Relaxed structures: Pd(111) on LiTaO3(11−20) (lithium niobate structure)

The metal film is strained to fit the substrate, and the learned potential PET-MAD placed it. DFT then relaxed the substrate's upper half and the film's two nearest planes, with the rest of the film rigid.

The substrate's slab alone (24 Li, 72 O and 24 Ta atoms), relaxed in r2SCAN+rVV10:
120
Lattice="0.4814 5.4349 0 -22.4379 0 0 0 0 29.9539" pbc="T T F"
Li -21.18 3.917 5.5
Li -13.7 3.917 5.5
Li -6.221 3.917 5.5
O -20.424 0.146 5.868
O -12.945 0.146 5.868
O -5.466 0.146 5.868
O -22.164 2.365 6.185
O -14.685 2.365 6.185
O -7.205 2.365 6.185
O -15.05 4.885 6.548
O -7.571 4.885 6.548
O -0.091 4.885 6.548
Ta -21.624 0.72 7.097
Ta -14.144 0.72 7.097
Ta -6.665 0.72 7.097
O -17.7 3.482 7.128
O -10.221 3.482 7.128
O -2.741 3.482 7.128
Li -18.512 5.169 7.16
Li -11.033 5.169 7.16
Li -3.553 5.169 7.16
Ta -15.924 3.341 7.436
Ta -8.445 3.341 7.436
Ta -0.966 3.341 7.436
O -15.87 1.531 8.319
O -8.391 1.531 8.319
O -0.912 1.531 8.319
O -20.275 4.712 8.332
O -12.796 4.712 8.332
O -5.316 4.712 8.332
Li -19.255 3.025 8.436
Li -11.776 3.025 8.436
Li -4.297 3.025 8.436
O -20.706 1.802 8.541
O -13.227 1.802 8.541
O -5.748 1.802 8.541
O -15.602 4.174 9.078
O -8.123 4.174 9.078
O -0.644 4.174 9.078
O -18.368 0.478 9.152
O -10.889 0.478 9.152
O -3.409 0.478 9.152
Ta -20.294 0.293 9.916
Ta -12.814 0.293 9.916
Ta -5.335 0.293 9.916
Ta -16.628 0.529 9.919
Ta -9.149 0.529 9.919
Ta -1.669 0.529 9.919
Li -22.119 2.681 9.97
Li -14.639 2.681 9.97
Li -7.16 2.681 9.97
O -22.096 0.518 10.551
O -14.617 0.518 10.551
O -7.137 0.518 10.551
O -16.754 2.179 10.812
O -9.275 2.179 10.812
O -1.796 2.179 10.812
O -19.425 4.167 10.91
O -11.946 4.167 10.91
O -4.467 4.167 10.91
O -19.641 1.414 11.465
O -12.161 1.414 11.465
O -4.682 1.414 11.465
O -16.593 4.931 11.518
O -9.114 4.931 11.518
O -1.635 4.931 11.518
O -21.842 3.254 11.838
O -14.363 3.254 11.838
O -6.883 3.254 11.838
Li -18.375 5.263 12.311
Li -10.895 5.263 12.311
Li -3.416 5.263 12.311
Li -21.87 5.401 12.387
Li -14.39 5.401 12.387
Li -6.911 5.401 12.387
Ta -20.051 2.931 12.514
Ta -12.572 2.931 12.514
Ta -5.093 2.931 12.514
Ta -16.314 3.245 12.47
Ta -8.835 3.245 12.47
Ta -1.356 3.245 12.47
O -18.124 3.2 13.117
O -10.645 3.2 13.117
O -3.166 3.2 13.117
O -15.866 1.451 13.286
O -8.387 1.451 13.286
O -0.908 1.451 13.286
O -20.175 4.856 13.346
O -12.696 4.856 13.346
O -5.216 4.856 13.346
O -15.699 4.259 13.993
O -8.219 4.259 13.993
O -0.74 4.259 13.993
O -20.547 2.127 14.15
O -13.068 2.127 14.15
O -5.589 2.127 14.15
O -18.332 0.661 14.922
Ta -16.366 0.734 14.926
O -10.853 0.661 14.922
Ta -8.887 0.734 14.926
O -3.374 0.661 14.922
Ta -1.408 0.734 14.926
Ta -20.285 0.122 15.025
Ta -12.805 0.122 15.025
Ta -5.326 0.122 15.025
Li -22.116 3.187 15.246
Li -14.637 3.187 15.246
Li -7.158 3.187 15.246
Li -18.199 2.835 15.277
Li -10.719 2.835 15.277
Li -3.24 2.835 15.277
O -22.104 0.234 15.699
O -14.625 0.234 15.699
O -7.146 0.234 15.699
O -16.363 2.306 15.828
O -8.883 2.306 15.828
O -1.404 2.306 15.828
O -19.39 4.094 15.952
O -11.911 4.094 15.952
O -4.432 4.094 15.952

The strained film alone (72 Pd atoms), relaxed in r2SCAN+rVV10:
72
Lattice="0.4814 5.4349 0 -22.4379 0 0 0 0 29.9539" pbc="T T F"
Pd -19.606 0.111 18.25
Pd -2.128 0.413 18.25
Pd -7.087 0.715 18.25
Pd -12.046 1.017 18.25
Pd -17.006 1.319 18.25
Pd -21.965 1.621 18.25
Pd -4.487 1.923 18.25
Pd -9.447 2.225 18.25
Pd -14.406 2.527 18.25
Pd -19.365 2.829 18.25
Pd -1.887 3.131 18.25
Pd -6.846 3.432 18.25
Pd -11.806 3.734 18.25
Pd -16.765 4.036 18.25
Pd -21.725 4.338 18.25
Pd -4.246 4.64 18.25
Pd -9.206 4.942 18.25
Pd -14.165 5.244 18.25
Pd -21.194 0.163 20.474
Pd -3.715 0.465 20.474
Pd -8.675 0.767 20.474
Pd -13.634 1.069 20.474
Pd -18.593 1.371 20.474
Pd -1.115 1.673 20.474
Pd -6.075 1.975 20.474
Pd -11.034 2.277 20.474
Pd -15.993 2.579 20.474
Pd -20.953 2.881 20.474
Pd -3.474 3.183 20.474
Pd -8.434 3.485 20.474
Pd -13.393 3.787 20.474
Pd -18.353 4.089 20.474
Pd -0.874 4.391 20.474
Pd -5.834 4.692 20.474
Pd -10.793 4.995 20.474
Pd -15.753 5.296 20.474
Pd -0.351 0.223 22.665
Pd -5.311 0.525 22.665
Pd -10.27 0.827 22.665
Pd -15.23 1.129 22.665
Pd -20.189 1.43 22.665
Pd -2.711 1.732 22.665
Pd -7.67 2.034 22.665
Pd -12.629 2.336 22.665
Pd -17.589 2.638 22.665
Pd -0.11 2.94 22.665
Pd -5.07 3.242 22.665
Pd -10.029 3.544 22.665
Pd -14.989 3.846 22.665
Pd -19.948 4.148 22.665
Pd -2.47 4.45 22.665
Pd -7.429 4.752 22.665
Pd -12.389 5.054 22.665
Pd -17.348 5.356 22.665
Pd -19.483 0.021 24.912
Pd -2.004 0.323 24.912
Pd -6.964 0.625 24.912
Pd -11.923 0.927 24.912
Pd -16.883 1.229 24.912
Pd -21.842 1.531 24.912
Pd -4.364 1.833 24.912
Pd -9.323 2.135 24.912
Pd -14.283 2.437 24.912
Pd -19.242 2.739 24.912
Pd -1.764 3.041 24.912
Pd -6.723 3.343 24.912
Pd -11.683 3.645 24.912
Pd -16.642 3.947 24.912
Pd -21.602 4.249 24.912
Pd -4.123 4.551 24.912
Pd -9.082 4.852 24.912
Pd -14.042 5.154 24.912
